Relaxed structures: R-3m CaCN2(01-12) on P42/nmc HfO2(001)

2 cells of CaCN2(01-12) on 3 of HfO2(001), with [2-1-10] along [100]; the film is strained by −0.6% and −2.8% in the plane and +3.1% along its normal. The learned potential PET-MAD placed the film on the substrate, for up to three pairs of terminations. DFT then relaxed up to 6 Å on each side of the interface, with the rest of the substrate held and the rest of the film rigid, and the same atoms of each slab alone.

The interface (14 C, 14 Ca, 21 Hf, 28 N and 42 O atoms), relaxed in r2SCAN+rVV10:
119
Lattice="3.5642 0 0 0 10.6927 0 0 0 51.2" pbc="T T F"
O 1.755 0.008 6.61
O 1.755 3.572 6.61
O 1.755 7.136 6.61
Hf 1.76 1.789 7.554
Hf 1.76 5.354 7.554
Hf 1.76 8.918 7.554
O 3.543 1.791 8.488
O 3.543 5.355 8.488
O 3.543 8.92 8.488
O 1.761 0.007 9.219
O 1.761 3.571 9.219
O 1.761 7.135 9.219
Hf 3.541 0.001 10.192
Hf 3.541 3.565 10.192
Hf 3.541 7.129 10.192
O 3.56 1.783 11.191
O 3.56 5.347 11.191
O 3.56 8.911 11.191
O 1.784 0 11.789
O 1.784 3.564 11.789
O 1.784 7.129 11.789
Hf 1.782 1.782 12.802
Hf 1.782 5.346 12.802
Hf 1.782 8.911 12.802
O 0 1.782 13.841
O 0 5.346 13.841
O 0 8.911 13.841
O 1.782 0 14.34
O 1.782 3.564 14.34
O 1.782 7.128 14.34
Hf 0 0 15.378
Hf 0 3.564 15.378
Hf 0 7.128 15.378
O 0 1.782 16.417
O 0 5.346 16.417
O 0 8.911 16.417
O 1.782 0 16.916
O 1.782 3.564 16.916
O 1.782 7.128 16.916
Hf 1.782 1.782 17.954
Hf 1.782 5.346 17.954
Hf 1.782 8.911 17.954
O 3.561 1.744 18.965
O 0.002 5.377 18.977
O 0.002 8.912 18.973
O 1.766 3.565 19.529
O 1.776 7.149 19.566
O 1.779 10.669 19.567
Hf 0.007 0.001 20.542
Hf 3.554 3.578 20.58
Hf 0.002 7.121 20.551
O 3.524 1.76 21.505
O 3.386 5.377 21.534
O 3.433 8.908 21.559
O 1.652 3.587 22.16
O 1.651 0.011 22.306
O 1.64 7.117 22.293
Hf 1.494 1.829 23.2
Hf 1.837 5.321 23.231
Hf 1.746 8.907 23.151
O 3.295 2.308 23.959
O 0.025 4.962 24.106
O 3.513 8.981 24.149
N 1.76 6.719 25.479
N 1.55 1.261 25.56
Ca 3.415 3.002 26.082
C 1.709 5.67 26.126
C 1.645 0.194 26.153
Ca 3.521 8.196 26.273
N 1.659 4.596 26.718
N 1.736 9.809 26.74
N 3.445 2.548 28.523
N 3.493 7.9 28.669
C 3.466 1.471 29.111
Ca 1.668 4.112 29.116
Ca 1.708 9.505 29.147
C 3.473 6.791 29.194
N 3.488 0.394 29.702
N 3.452 5.679 29.712
N 1.688 3.708 31.517
N 1.688 9.054 31.517
C 1.689 2.642 32.119
Ca 3.47 5.314 32.116
C 1.689 7.989 32.119
Ca 3.47 10.661 32.116
N 1.691 1.577 32.721
N 1.691 6.924 32.721
N 3.47 4.95 34.526
N 3.47 10.296 34.526
Ca 1.688 1.21 35.125
C 3.471 3.885 35.128
Ca 1.688 6.557 35.125
C 3.471 9.231 35.128
N 3.474 2.82 35.73
N 3.474 8.166 35.73
N 1.688 0.846 37.535
N 1.688 6.192 37.535
Ca 3.47 2.453 38.134
C 1.689 5.127 38.137
Ca 3.47 7.799 38.134
C 1.689 10.473 38.137
N 1.691 4.062 38.739
N 1.691 9.408 38.739
N 3.469 2.054 40.561
N 3.469 7.4 40.561
C 3.47 0.949 41.09
Ca 1.688 3.62 41.148
C 3.47 6.295 41.09
Ca 1.688 8.966 41.148
N 3.47 5.192 41.62
N 3.47 10.539 41.62
N 1.689 3.359 43.643
N 1.689 8.705 43.643
Ca 3.471 4.945 44.01
Ca 3.471 10.291 44.01
C 1.688 2.205 44.093
C 1.688 7.551 44.093
N 1.688 1.067 44.517
N 1.688 6.413 44.517

The strained slab of R-3m CaCN2(01-12) alone (14 C, 14 Ca and 28 N atoms), relaxed in r2SCAN+rVV10:
56
Lattice="3.5642 0 0 0 10.6927 0 0 0 32" pbc="T T F"
N 1.691 1.336 6.654
N 1.69 6.683 6.655
C 1.69 0.196 7.078
Ca 3.473 2.8 7.134
C 1.69 5.542 7.078
Ca 3.472 8.147 7.134
N 1.691 4.382 7.512
N 1.69 9.729 7.512
N 3.472 2.569 9.519
N 3.471 7.916 9.519
C 3.472 1.463 10.047
Ca 1.69 4.143 9.99
C 3.472 6.81 10.047
Ca 1.69 9.489 9.99
N 3.471 0.355 10.572
N 3.472 5.701 10.572
N 1.689 3.708 12.389
N 1.689 9.054 12.389
C 1.691 2.642 12.992
Ca 3.472 5.314 12.989
C 1.691 7.989 12.992
Ca 3.472 10.661 12.989
N 1.693 1.577 13.594
N 1.693 6.924 13.594
N 3.471 4.95 15.398
N 3.471 10.296 15.398
Ca 1.69 1.21 15.998
C 3.473 3.885 16
Ca 1.69 6.556 15.998
C 3.473 9.231 16
N 3.475 2.82 16.603
N 3.475 8.166 16.603
N 1.689 0.846 18.407
N 1.689 6.192 18.407
Ca 3.472 2.453 19.007
C 1.691 5.127 19.009
Ca 3.472 7.799 19.007
C 1.691 10.473 19.009
N 1.693 4.062 19.611
N 1.693 9.408 19.611
N 3.47 2.054 21.434
N 3.47 7.4 21.434
C 3.472 0.948 21.963
Ca 1.689 3.62 22.02
C 3.472 6.295 21.963
Ca 1.689 8.966 22.02
N 3.472 5.192 22.492
N 3.472 10.539 22.492
N 1.69 3.359 24.515
N 1.69 8.705 24.515
Ca 3.472 4.945 24.883
Ca 3.472 10.291 24.883
C 1.689 2.205 24.965
C 1.689 7.551 24.965
N 1.689 1.067 25.39
N 1.689 6.413 25.39
